Relaxed structures from a DFT study of these cases:
- the reaction AcOH → C2H3O2* + H* (AcOH = acetic acid) on AlN(0001), with NH2 on three in four of the top Al atoms and NH3 on the rest
- acetic acid adsorbed on AlN(0001), with NH2 on three in four of the top Al atoms and NH3 on the rest
- the reaction NH2* + AcOH → OAc* + NH3 (AcOH = acetic acid) on AlN(0001), with NH2 on three in four of the top Al atoms and NH3 on the rest

They can include metastable forms and reference structures, such as a clean host or a free molecule. Learned potentials proposed many of the starting structures, and made any amorphous part.

A slab (Al48H36N60), relaxed in r2SCAN+rVV10 with the first 57 atoms held:
144
Lattice="10.7517 0 0 -5.3759 9.3113 0 0 0 30" pbc="T T F"
H 1.787 0.009 6
H -0.886 1.552 6
H 1.786 3.095 6
H 7.163 3.113 6
H 4.49 4.656 6
H 1.787 6.216 6
H 7.163 6.199 6
H -0.885 7.759 6
H 1.787 9.303 6
N 7.169 0.002 7.022
N 4.48 1.552 7.023
N 9.854 1.552 7.022
N 1.793 3.106 7.022
N 7.169 3.103 7.022
N -0.896 4.656 7.023
N 4.478 4.656 7.022
N -3.583 6.209 7.023
N 1.793 6.206 7.022
N -0.897 7.76 7.023
N 4.48 7.759 7.023
N -3.583 9.31 7.023
Al 3.621 0.063 7.587
Al 0.896 1.552 7.617
Al 6.199 1.552 7.587
Al 3.62 3.041 7.587
Al -1.755 3.167 7.587
Al 0.823 4.656 7.587
Al 6.272 4.656 7.617
Al -1.755 6.144 7.587
Al 3.62 6.271 7.587
Al 0.896 7.76 7.617
Al 6.199 7.759 7.587
Al 3.621 9.248 7.587
N 3.584 0 9.482
N 8.96 0 9.482
N 0.896 1.552 9.482
N 6.272 1.552 9.482
N -1.792 3.104 9.482
N 3.584 3.104 9.482
N 0.896 4.656 9.482
N 6.272 4.656 9.482
N -1.792 6.207 9.482
N 3.584 6.207 9.482
N -4.48 7.759 9.482
N 0.896 7.759 9.482
Al 1.792 0 10.07
Al 7.168 0 10.07
Al -0.896 1.552 10.07
Al 4.48 1.552 10.07
Al 1.792 3.104 10.07
Al 7.168 3.104 10.07
Al -0.896 4.656 10.07
Al 4.48 4.656 10.07
Al -3.584 6.207 10.07
Al 1.792 6.207 10.07
Al -0.896 7.759 10.07
Al 4.48 7.759 10.07
N 1.79 0.007 11.946
N 7.162 6.203 11.946
N -0.889 7.757 11.946
N -0.892 1.549 11.951
N 4.481 1.553 11.958
N 1.787 3.104 11.952
N 7.17 3.108 11.952
N -0.895 4.654 11.958
N 4.483 4.651 11.951
N 1.794 6.212 11.952
N 4.478 7.759 11.959
N 1.787 9.31 11.951
Al 8.953 0.003 12.567
Al 0.895 1.554 12.581
Al 6.278 1.556 12.567
Al 3.576 3.106 12.568
Al 8.961 3.096 12.567
Al 0.902 4.661 12.567
Al 6.271 4.654 12.581
Al -1.798 6.211 12.553
Al 3.586 6.199 12.567
Al -4.473 7.762 12.553
Al 0.897 7.759 12.582
Al -1.793 9.304 12.553
N -1.805 6.212 14.428
N -4.469 7.768 14.428
N -1.79 9.298 14.428
N 0.894 1.553 14.46
N 6.274 1.564 14.452
N -1.783 3.095 14.452
N 3.563 3.099 14.453
N 0.902 4.676 14.453
N 6.271 4.654 14.461
N 3.599 6.192 14.453
N 0.897 7.76 14.461
N 3.572 9.308 14.452
Al 4.472 1.544 14.969
Al -0.899 4.665 14.97
Al 4.491 7.758 14.97
Al 1.801 0.005 15.063
Al 7.154 0.005 15.089
Al 9.858 1.538 15.09
Al 1.767 3.11 15.083
Al 7.179 3.113 15.088
Al 4.488 4.631 15.086
Al 1.81 6.226 15.085
Al 7.159 6.213 15.063
Al -0.898 7.749 15.064
N 1.876 0.099 16.923
N 7.002 0.058 16.933
N 9.888 1.382 16.933
N 4.422 1.465 16.9
N 1.58 3.165 16.926
N 7.299 3.219 16.932
N 4.531 4.436 16.929
N -0.942 4.753 16.9
N 7.033 6.232 16.924
N 1.951 6.361 16.928
N -0.852 7.635 16.924
N 4.584 7.75 16.9
H 1.029 0.567 17.241
H 5.21 0.882 17.21
H 3.518 1.023 17.175
H -1.841 4.36 17.209
H 7.057 5.265 17.244
H -0.875 5.758 17.171
H 5.422 7.187 17.17
H -0.025 8.139 17.242
H 4.696 8.723 17.212
H 4.518 2.415 17.269
H -0.166 4.198 17.271
H 3.714 7.357 17.269
H 7.172 0.924 17.42
H 9.052 1.099 17.421
H 7.96 2.634 17.42
H 1.786 4.036 17.393
H 3.669 4.184 17.393
H 2.598 5.747 17.403
H -2.939 6.666 17.403
H -1.616 8.1 17.401
H -3.526 8.515 17.397
H -0.359 2.078 17.467
H 1.891 2.397 17.506
H 6.442 3.311 17.463
H 5.037 5.096 17.506
H 1.129 6.483 17.504
H 1.98 8.586 17.467

A slab (Al48C2H40N60O2), relaxed in r2SCAN+rVV10 with the first 57 atoms held:
152
Lattice="10.7517 0 0 -5.3759 9.3113 0 0 0 30" pbc="T T F"
H 1.787 0.009 6
H -0.886 1.552 6
H 1.786 3.095 6
H 7.163 3.113 6
H 4.49 4.656 6
H 1.787 6.216 6
H 7.163 6.199 6
H -0.885 7.759 6
H 1.787 9.303 6
N 7.169 0.002 7.022
N 4.48 1.552 7.023
N 9.854 1.552 7.022
N 1.793 3.106 7.022
N 7.169 3.103 7.022
N -0.896 4.656 7.023
N 4.478 4.656 7.022
N -3.583 6.209 7.023
N 1.793 6.206 7.022
N -0.897 7.76 7.023
N 4.48 7.759 7.023
N -3.583 9.31 7.023
Al 3.621 0.063 7.587
Al 0.896 1.552 7.617
Al 6.199 1.552 7.587
Al 3.62 3.04 7.587
Al -1.755 3.167 7.587
Al 0.823 4.656 7.587
Al 6.272 4.656 7.617
Al -1.755 6.144 7.587
Al 3.62 6.271 7.587
Al 0.896 7.76 7.617
Al 6.199 7.759 7.587
Al 3.621 9.248 7.587
N 3.584 0 9.482
N 8.96 0 9.482
N 0.896 1.552 9.482
N 6.272 1.552 9.482
N -1.792 3.104 9.482
N 3.584 3.104 9.482
N 0.896 4.656 9.482
N 6.272 4.656 9.482
N -1.792 6.208 9.482
N 3.584 6.208 9.482
N -4.48 7.759 9.482
N 0.896 7.759 9.482
Al 1.792 0 10.07
Al 7.168 0 10.07
Al -0.896 1.552 10.07
Al 4.48 1.552 10.07
Al 1.792 3.104 10.07
Al 7.168 3.104 10.07
Al -0.896 4.656 10.07
Al 4.48 4.656 10.07
Al -3.584 6.208 10.07
Al 1.792 6.208 10.07
Al -0.896 7.759 10.07
Al 4.48 7.759 10.07
N 1.791 0.007 11.947
N 1.787 3.103 11.949
N 7.163 6.203 11.947
N -0.89 7.757 11.946
N -0.891 1.548 11.951
N 4.48 1.553 11.959
N 7.168 3.108 11.95
N -0.895 4.654 11.958
N 4.483 4.652 11.95
N 1.794 6.213 11.95
N 4.479 7.759 11.957
N 1.788 9.31 11.951
Al 8.954 0.003 12.568
Al 0.896 1.555 12.585
Al 6.278 1.556 12.566
Al 3.575 3.108 12.567
Al 8.959 3.095 12.563
Al 0.904 4.661 12.564
Al 6.27 4.654 12.583
Al -1.798 6.212 12.553
Al 3.586 6.2 12.567
Al -4.474 7.763 12.555
Al 0.897 7.759 12.58
Al -1.793 9.305 12.556
N 6.275 1.563 14.449
N -1.785 3.092 14.445
N 3.564 3.101 14.45
N 0.903 4.675 14.447
N -1.803 6.211 14.431
N -4.47 7.769 14.43
N -1.788 9.297 14.434
N 0.898 1.556 14.464
N 6.271 4.654 14.461
N 3.597 6.195 14.45
N 0.893 7.76 14.459
N 3.571 9.308 14.452
Al 4.475 1.549 14.966
Al -0.897 4.657 14.955
Al 4.488 7.758 14.975
Al 1.798 0.005 15.066
Al 7.154 0.005 15.089
Al 9.859 1.539 15.09
Al 1.77 3.116 15.095
Al 7.178 3.111 15.086
Al 4.485 4.635 15.086
Al 1.808 6.227 15.085
Al 7.157 6.213 15.067
Al -0.896 7.743 15.057
N 6.994 0.037 16.932
N 1.878 0.101 16.927
N 9.883 1.39 16.931
N 4.432 1.523 16.901
N 1.588 3.179 16.931
N 7.296 3.213 16.93
N 4.529 4.444 16.928
N -0.965 4.718 16.879
N 7.028 6.234 16.922
N 1.96 6.367 16.914
N 4.579 7.756 16.904
N -0.901 7.734 16.953
H 1.049 0.604 17.239
H 5.217 0.954 17.234
H 3.531 1.105 17.2
H 4.531 2.493 17.227
H -1.874 4.323 17.167
H -0.904 5.691 17.19
H 5.407 7.183 17.176
H -0.038 8.237 17.187
H -1.637 8.386 17.219
H 4.705 8.727 17.215
H -0.2 4.174 17.284
H 7.071 5.277 17.265
H 2.652 5.756 17.327
H 3.704 7.376 17.276
H 9.06 1.085 17.429
H 7.94 2.612 17.422
H 1.715 4.049 17.431
H 3.662 4.21 17.393
H -2.988 6.712 17.427
H -3.554 8.532 17.426
H 1.947 8.537 17.441
H 7.178 0.882 17.451
H -0.361 2.078 17.473
H 1.867 2.417 17.532
H 6.443 3.33 17.461
H 5.046 5.096 17.503
H 1.185 6.387 17.566
H -1.085 7.117 18.515
O 0.44 5.574 19.455
O -1.366 6.903 19.476
C -0.527 6.039 20.031
C -0.906 5.696 21.442
H -1.908 5.266 21.456
H -0.191 4.995 21.862
H -0.941 6.605 22.043

A slab (Al48C2H40N60O2), relaxed in r2SCAN+rVV10 with the first 57 atoms held:
152
Lattice="10.7517 0 0 -5.3759 9.3113 0 0 0 30" pbc="T T F"
H 1.787 0.009 6
H -0.886 1.552 6
H 1.786 3.095 6
H 7.163 3.113 6
H 4.49 4.656 6
H 1.787 6.216 6
H 7.163 6.199 6
H -0.885 7.759 6
H 1.787 9.303 6
N 7.169 0.002 7.022
N 4.48 1.552 7.023
N 9.854 1.552 7.022
N 1.793 3.106 7.022
N 7.169 3.103 7.022
N -0.896 4.656 7.023
N 4.478 4.656 7.022
N -3.583 6.209 7.023
N 1.793 6.206 7.022
N -0.897 7.76 7.023
N 4.48 7.759 7.023
N -3.583 9.31 7.023
Al 3.621 0.063 7.587
Al 0.896 1.552 7.617
Al 6.199 1.552 7.587
Al 3.62 3.04 7.587
Al -1.755 3.167 7.587
Al 0.823 4.656 7.587
Al 6.272 4.656 7.617
Al -1.755 6.144 7.587
Al 3.62 6.271 7.587
Al 0.896 7.76 7.617
Al 6.199 7.759 7.587
Al 3.621 9.248 7.587
N 3.584 0 9.482
N 8.96 0 9.482
N 0.896 1.552 9.482
N 6.272 1.552 9.482
N -1.792 3.104 9.482
N 3.584 3.104 9.482
N 0.896 4.656 9.482
N 6.272 4.656 9.482
N -1.792 6.208 9.482
N 3.584 6.208 9.482
N -4.48 7.759 9.482
N 0.896 7.759 9.482
Al 1.792 0 10.07
Al 7.168 0 10.07
Al -0.896 1.552 10.07
Al 4.48 1.552 10.07
Al 1.792 3.104 10.07
Al 7.168 3.104 10.07
Al -0.896 4.656 10.07
Al 4.48 4.656 10.07
Al -3.584 6.208 10.07
Al 1.792 6.208 10.07
Al -0.896 7.759 10.07
Al 4.48 7.759 10.07
N 1.787 0.006 11.948
N 7.167 6.204 11.944
N -0.889 7.757 11.947
N 1.792 9.306 11.949
N -0.891 1.555 11.951
N 4.477 1.552 11.954
N 1.788 3.102 11.954
N 7.166 3.107 11.954
N -0.893 4.656 11.957
N 4.481 4.655 11.95
N 1.792 6.209 11.953
N 4.48 7.759 11.955
Al 8.962 0.006 12.561
Al 6.272 1.546 12.551
Al 0.896 1.554 12.589
Al -1.789 3.103 12.56
Al 3.578 3.107 12.567
Al 0.901 4.658 12.578
Al 6.268 4.662 12.57
Al -1.795 6.211 12.563
Al 3.583 6.205 12.569
Al -4.473 7.759 12.56
Al 0.898 7.755 12.581
Al -1.796 9.303 12.554
N 8.967 0.009 14.439
N 6.27 1.545 14.434
N 6.268 4.656 14.447
N -1.796 6.212 14.439
N -4.469 7.754 14.434
N -1.795 9.298 14.428
N 0.894 1.556 14.472
N 3.579 3.101 14.452
N 8.953 3.107 14.45
N 0.896 4.663 14.466
N 3.595 6.205 14.455
N 0.902 7.756 14.459
Al 4.471 1.538 14.976
Al 7.163 3.105 14.996
Al -0.908 4.662 15.013
Al 4.494 7.766 14.985
Al -0.899 1.555 15.099
Al 1.786 3.107 15.097
Al 4.486 4.649 15.083
Al 1.806 6.216 15.096
Al 7.169 6.196 15.086
Al -0.889 7.755 15.063
Al -3.584 9.309 15.069
Al 1.802 9.305 15.065
N 1.888 0.048 16.926
N 7.151 0.021 16.928
N 4.426 1.384 16.915
N 6.977 2.967 16.897
N 1.709 3.124 16.941
N 4.516 4.473 16.912
N -0.826 4.756 16.933
N -3.58 6.215 16.915
N 1.975 6.302 16.933
N -0.81 7.653 16.914
N 4.583 7.831 16.922
N -0.856 1.518 16.951
H 3.535 0.879 17.148
H 6.067 3.433 17.089
H -0.714 5.772 17.14
H 5.235 0.836 17.237
H 6.868 1.985 17.165
H 0.006 4.242 17.235
H 5.432 7.338 17.24
H 1.821 8.36 17.237
H 4.624 8.826 17.207
H -0.056 2.074 17.254
H 3.695 4.046 17.318
H 2.723 5.746 17.329
H -2.711 6.496 17.35
H 3.747 7.402 17.325
H 0.007 8.091 17.32
H -3.505 8.422 17.323
H 7.978 0.425 17.354
H 1.095 0.514 17.354
H 4.435 2.291 17.376
H -1.588 8.039 17.434
H 9.141 1.885 17.518
H 1.982 2.339 17.514
H 1.86 3.977 17.46
H 7.613 3.382 17.627
H -1.582 4.439 17.562
H 5.005 4.965 17.65
H 6.787 5.537 17.57
H 1.202 6.322 17.581
O 8.379 3.821 19.022
O 6.334 4.694 19.287
C 7.413 4.258 19.741
C 7.632 4.217 21.238
H 7.843 3.192 21.548
H -2.239 4.809 21.491
H 6.765 4.596 21.773

A slab (Al48C2H40N60O2), relaxed in r2SCAN+rVV10 with the first 57 atoms held:
152
Lattice="10.7517 0 0 -5.3759 9.3113 0 0 0 30" pbc="T T F"
H 1.787 0.009 6
H -0.886 1.552 6
H 1.786 3.095 6
H 7.163 3.113 6
H 4.49 4.656 6
H 1.787 6.216 6
H 7.163 6.199 6
H -0.885 7.759 6
H 1.787 9.303 6
N 7.169 0.002 7.022
N 4.48 1.552 7.023
N 9.854 1.552 7.022
N 1.793 3.106 7.022
N 7.169 3.103 7.022
N -0.896 4.656 7.023
N 4.478 4.656 7.022
N -3.583 6.209 7.023
N 1.793 6.206 7.022
N -0.897 7.76 7.023
N 4.48 7.759 7.023
N -3.583 9.31 7.023
Al 3.621 0.063 7.587
Al 0.896 1.552 7.617
Al 6.199 1.552 7.587
Al 3.62 3.04 7.587
Al -1.755 3.167 7.587
Al 0.823 4.656 7.587
Al 6.272 4.656 7.617
Al -1.755 6.144 7.587
Al 3.62 6.271 7.587
Al 0.896 7.76 7.617
Al 6.199 7.759 7.587
Al 3.621 9.248 7.587
N 3.584 0 9.482
N 8.96 0 9.482
N 0.896 1.552 9.482
N 6.272 1.552 9.482
N -1.792 3.104 9.482
N 3.584 3.104 9.482
N 0.896 4.656 9.482
N 6.272 4.656 9.482
N -1.792 6.208 9.482
N 3.584 6.208 9.482
N -4.48 7.759 9.482
N 0.896 7.759 9.482
Al 1.792 0 10.07
Al 7.168 0 10.07
Al -0.896 1.552 10.07
Al 4.48 1.552 10.07
Al 1.792 3.104 10.07
Al 7.168 3.104 10.07
Al -0.896 4.656 10.07
Al 4.48 4.656 10.07
Al -3.584 6.208 10.07
Al 1.792 6.208 10.07
Al -0.896 7.759 10.07
Al 4.48 7.759 10.07
N 1.79 0.005 11.949
N 1.788 3.099 11.946
N 4.486 4.655 11.948
N 1.79 6.214 11.946
N 7.166 6.203 11.949
N -0.89 7.76 11.949
N 7.165 -0.001 11.954
N -0.894 1.549 11.952
N 4.481 1.553 11.958
N 7.167 3.107 11.953
N -0.897 4.654 11.958
N 4.479 7.76 11.955
Al 8.956 0.002 12.57
Al 0.894 1.552 12.581
Al 6.277 1.554 12.572
Al 3.579 3.109 12.558
Al 8.958 3.096 12.567
Al 0.904 4.658 12.556
Al 6.272 4.655 12.584
Al -1.794 6.213 12.558
Al 3.582 6.202 12.559
Al -4.475 7.759 12.558
Al 0.898 7.761 12.582
Al -1.794 9.307 12.56
N 3.573 3.109 14.436
N 0.905 4.661 14.432
N -1.79 6.214 14.439
N 3.58 6.199 14.435
N -4.475 7.757 14.434
N -1.795 9.306 14.44
N 0.892 1.553 14.461
N 6.272 1.561 14.46
N -1.788 3.096 14.452
N 6.274 4.655 14.463
N 0.897 7.762 14.463
N 3.578 9.305 14.456
Al 4.47 1.555 14.979
Al -0.891 4.659 14.961
Al 4.483 7.748 14.981
Al 7.16 0.001 15.092
Al 9.857 1.539 15.09
Al 1.782 3.106 15.067
Al 7.175 3.114 15.091
Al 4.482 4.651 15.07
Al -3.583 6.211 15.078
Al 1.791 6.213 15.076
Al -0.894 7.756 15.069
Al -3.588 9.309 15.07
N 1.809 0.055 16.93
N 7.027 0.089 16.924
N 9.865 1.399 16.933
N 4.361 1.63 16.917
N 1.658 3.14 16.928
N 7.272 3.214 16.937
N 4.493 4.549 16.93
N -0.834 4.671 16.893
N 1.855 6.247 16.922
N 7.109 6.226 16.935
N 4.508 7.659 16.918
N -0.908 7.83 16.956
H 0.926 0.482 17.217
H 3.473 1.189 17.211
H 4.384 2.634 17.19
H 0.001 4.122 17.182
H -0.737 5.628 17.23
H 5.358 7.132 17.198
H 3.655 7.169 17.235
H -1.68 8.439 17.225
H -0.074 8.395 17.16
H 7.06 1.016 17.324
H 5.139 1.125 17.342
H 1.632 2.209 17.33
H -1.696 4.276 17.274
H 5.307 4.996 17.337
H 3.712 5.053 17.341
H 7.205 5.265 17.261
H 4.552 8.6 17.312
H 9.021 1.041 17.361
H 7.959 2.649 17.415
H 2.443 3.581 17.393
H 1.702 5.373 17.407
H -2.889 6.716 17.402
H -3.586 8.466 17.396
H -0.457 2.074 17.549
H 6.45 3.3 17.52
H 1.332 6.931 17.45
H 1.905 8.74 17.646
H -0.831 7.133 18.393
O -0.843 6.713 19.35
O 1.108 7.801 19.556
C 0.226 7.106 20.028
C 0.23 6.606 21.444
H 0.075 5.527 21.459
H 1.166 6.863 21.929
H -0.604 7.055 21.986

A slab (Al48C2H40N60O2), relaxed in r2SCAN+rVV10 with the first 57 atoms held:
152
Lattice="10.7517 0 0 -5.3759 9.3113 0 0 0 30" pbc="T T F"
H 1.787 0.009 6
H -0.886 1.552 6
H 1.786 3.095 6
H 7.163 3.113 6
H 4.49 4.656 6
H 1.787 6.216 6
H 7.163 6.199 6
H -0.885 7.759 6
H 1.787 9.303 6
N 7.169 0.002 7.022
N 4.48 1.552 7.023
N 9.854 1.552 7.022
N 1.793 3.106 7.022
N 7.169 3.103 7.022
N -0.896 4.656 7.023
N 4.478 4.656 7.022
N -3.583 6.209 7.023
N 1.793 6.206 7.022
N -0.897 7.76 7.023
N 4.48 7.759 7.023
N -3.583 9.31 7.023
Al 3.621 0.063 7.587
Al 0.896 1.552 7.617
Al 6.199 1.552 7.587
Al 3.62 3.04 7.587
Al -1.755 3.167 7.587
Al 0.823 4.656 7.587
Al 6.272 4.656 7.617
Al -1.755 6.144 7.587
Al 3.62 6.271 7.587
Al 0.896 7.76 7.617
Al 6.199 7.759 7.587
Al 3.621 9.248 7.587
N 3.584 0 9.482
N 8.96 0 9.482
N 0.896 1.552 9.482
N 6.272 1.552 9.482
N -1.792 3.104 9.482
N 3.584 3.104 9.482
N 0.896 4.656 9.482
N 6.272 4.656 9.482
N -1.792 6.208 9.482
N 3.584 6.208 9.482
N -4.48 7.759 9.482
N 0.896 7.759 9.482
Al 1.792 0 10.07
Al 7.168 0 10.07
Al -0.896 1.552 10.07
Al 4.48 1.552 10.07
Al 1.792 3.104 10.07
Al 7.168 3.104 10.07
Al -0.896 4.656 10.07
Al 4.48 4.656 10.07
Al -3.584 6.208 10.07
Al 1.792 6.208 10.07
Al -0.896 7.759 10.07
Al 4.48 7.759 10.07
N 1.79 0.006 11.948
N -0.89 1.553 11.948
N 7.165 3.108 11.949
N 7.164 6.204 11.947
N -0.89 7.758 11.947
N 1.788 9.307 11.949
N 4.479 1.552 11.957
N 1.79 3.102 11.953
N -0.894 4.656 11.959
N 4.482 4.654 11.954
N 1.793 6.211 11.953
N 4.479 7.758 11.956
Al 8.957 0.006 12.556
Al 0.897 1.554 12.584
Al 6.277 1.552 12.559
Al 3.58 3.106 12.57
Al 8.957 3.099 12.556
Al 0.904 4.657 12.569
Al 6.271 4.656 12.58
Al -1.797 6.213 12.557
Al 3.583 6.203 12.569
Al -4.474 7.762 12.557
Al 0.896 7.757 12.583
Al -1.793 9.304 12.558
N 8.957 0.008 14.43
N 6.278 1.554 14.44
N 8.954 3.1 14.436
N -1.802 6.211 14.435
N -4.473 7.765 14.433
N -1.791 9.298 14.436
N 0.899 1.555 14.464
N 3.579 3.099 14.457
N 0.902 4.662 14.457
N 6.27 4.656 14.461
N 3.592 6.205 14.458
N 0.896 7.755 14.464
Al 4.483 1.541 14.979
Al -0.901 4.655 14.965
Al 4.484 7.773 14.976
Al 1.795 0.005 15.069
Al 7.17 0 15.071
Al 9.853 1.552 15.079
Al 1.783 3.106 15.099
Al 7.173 3.106 15.068
Al 4.483 4.647 15.082
Al 1.801 6.215 15.092
Al 7.159 6.21 15.069
Al -0.894 7.748 15.071
N 1.879 0.056 16.93
N 4.476 1.419 16.917
N 9.885 1.478 16.927
N 1.686 3.134 16.939
N 4.497 4.486 16.928
N -0.991 4.682 16.892
N 7.046 6.238 16.924
N 1.902 6.303 16.938
N -0.874 7.626 16.932
N 4.535 7.846 16.911
N 1.731 9.309 16.931
N 7.12 3.098 16.957
H 6.179 3.479 17.134
H 3.602 0.927 17.193
H 5.313 0.883 17.208
H -1.875 4.254 17.183
H -0.956 5.673 17.198
H 5.38 7.341 17.227
H 1.798 8.334 17.228
H 4.576 8.851 17.182
H 1.085 0.543 17.334
H -0.073 2.024 17.26
H 7.053 2.132 17.271
H 4.507 2.345 17.342
H -0.245 4.139 17.326
H 3.64 4.106 17.313
H 6.856 5.34 17.347
H 3.687 7.425 17.296
H -0.057 8.069 17.339
H 7.9 0.433 17.389
H 2.591 5.717 17.388
H -2.887 6.573 17.419
H -1.649 8.098 17.383
H -3.549 8.445 17.351
H 9.119 1.874 17.457
H 1.964 2.373 17.541
H 1.707 3.998 17.459
H 1.074 6.339 17.517
H 4.854 5.195 17.554
H 7.526 3.657 18.531
O -1.133 3.227 19.532
O 7.543 4.075 19.461
C -2.034 3.858 20.047
H -1.97 5.583 21.284
C -1.948 4.498 21.401
H -1.028 4.202 21.895
H 7.938 4.226 22.005

A slab (Al48C2H40N60O2), relaxed in r2SCAN+rVV10 with the first 57 atoms held:
152
Lattice="10.7517 0 0 -5.3759 9.3113 0 0 0 30" pbc="T T F"
H 1.787 0.009 6
H -0.886 1.552 6
H 1.786 3.095 6
H 7.163 3.113 6
H 4.49 4.656 6
H 1.787 6.216 6
H 7.163 6.199 6
H -0.885 7.759 6
H 1.787 9.303 6
N 7.169 0.002 7.022
N 4.48 1.552 7.023
N 9.854 1.552 7.022
N 1.793 3.106 7.022
N 7.169 3.103 7.022
N -0.896 4.656 7.023
N 4.478 4.656 7.022
N -3.583 6.209 7.023
N 1.793 6.206 7.022
N -0.897 7.76 7.023
N 4.48 7.759 7.023
N -3.583 9.31 7.023
Al 3.621 0.063 7.587
Al 0.896 1.552 7.617
Al 6.199 1.552 7.587
Al 3.62 3.04 7.587
Al -1.755 3.167 7.587
Al 0.823 4.656 7.587
Al 6.272 4.656 7.617
Al -1.755 6.144 7.587
Al 3.62 6.271 7.587
Al 0.896 7.76 7.617
Al 6.199 7.759 7.587
Al 3.621 9.248 7.587
N 3.584 0 9.482
N 8.96 0 9.482
N 0.896 1.552 9.482
N 6.272 1.552 9.482
N -1.792 3.104 9.482
N 3.584 3.104 9.482
N 0.896 4.656 9.482
N 6.272 4.656 9.482
N -1.792 6.208 9.482
N 3.584 6.208 9.482
N -4.48 7.759 9.482
N 0.896 7.759 9.482
Al 1.792 0 10.07
Al 7.168 0 10.07
Al -0.896 1.552 10.07
Al 4.48 1.552 10.07
Al 1.792 3.104 10.07
Al 7.168 3.104 10.07
Al -0.896 4.656 10.07
Al 4.48 4.656 10.07
Al -3.584 6.208 10.07
Al 1.792 6.208 10.07
Al -0.896 7.759 10.07
Al 4.48 7.759 10.07
N 1.79 0.005 11.948
N 1.79 3.1 11.948
N 4.485 4.653 11.95
N 1.791 6.213 11.946
N 7.165 6.201 11.948
N -0.891 7.761 11.949
N 7.165 0.001 11.953
N -0.893 1.551 11.952
N 4.482 1.554 11.957
N 7.166 3.106 11.955
N -0.897 4.654 11.956
N 4.479 7.759 11.954
Al 3.582 0 12.56
Al 8.957 0.003 12.567
Al 0.894 1.554 12.581
Al 6.275 1.554 12.576
Al 3.58 3.107 12.566
Al 8.957 3.097 12.569
Al 0.903 4.658 12.556
Al 6.272 4.654 12.586
Al -1.795 6.212 12.554
Al 3.582 6.201 12.558
Al -4.474 7.759 12.555
Al 0.899 7.761 12.578
N 3.574 3.105 14.447
N 0.903 4.663 14.433
N -1.793 6.213 14.434
N 3.582 6.199 14.436
N -4.473 7.756 14.43
N -1.795 9.31 14.439
N 0.892 1.555 14.46
N 6.271 1.558 14.467
N -1.789 3.099 14.455
N 6.272 4.654 14.467
N 0.899 7.762 14.456
N 3.581 9.306 14.45
Al 4.473 1.551 15.006
Al -0.893 4.663 14.967
Al 4.486 7.75 14.975
Al 7.165 0.003 15.088
Al 9.858 1.541 15.088
Al 1.778 3.107 15.073
Al 7.174 3.112 15.099
Al 4.481 4.651 15.074
Al -3.584 6.211 15.077
Al 1.794 6.214 15.068
Al -0.896 7.757 15.05
Al -3.588 9.31 15.067
N 7.081 0.023 16.921
N 1.798 0.063 16.924
N 9.854 1.389 16.93
N 4.324 1.631 16.943
N 1.637 3.157 16.932
N 7.265 3.216 16.945
N 4.486 4.566 16.933
N -0.86 4.695 16.906
N 7.114 6.228 16.935
N 1.847 6.284 16.928
N 4.519 7.669 16.912
N -0.89 7.833 16.931
H -0.07 8.436 17.1
H 0.913 0.485 17.21
H 3.406 1.218 17.197
H 4.343 2.637 17.205
H -0.013 4.174 17.207
H -0.817 5.662 17.235
H 5.368 7.141 17.193
H 3.662 7.189 17.23
H -1.669 8.425 17.217
H 8.985 1.033 17.312
H 1.578 2.232 17.343
H -1.719 4.26 17.262
H 5.305 5.002 17.343
H 7.21 5.269 17.267
H 1.113 6.853 17.331
H 4.567 8.617 17.293
H 7.891 2.573 17.409
H 2.43 3.576 17.404
H 3.711 5.06 17.364
H 1.748 5.39 17.396
H -2.88 6.723 17.391
H -3.576 8.484 17.406
H 6.956 0.865 17.46
H 5.015 1.129 17.497
H 6.422 3.294 17.499
H 2.004 8.595 17.538
H -0.517 2.088 17.551
H -0.705 7.363 18.509
O 5.243 0.075 19.531
O -0.557 7.179 19.507
C -0.227 8.319 20.108
C 0.027 8.136 21.576
H 0.9 7.495 21.713
H -0.818 7.628 22.04
H 0.199 9.098 22.048
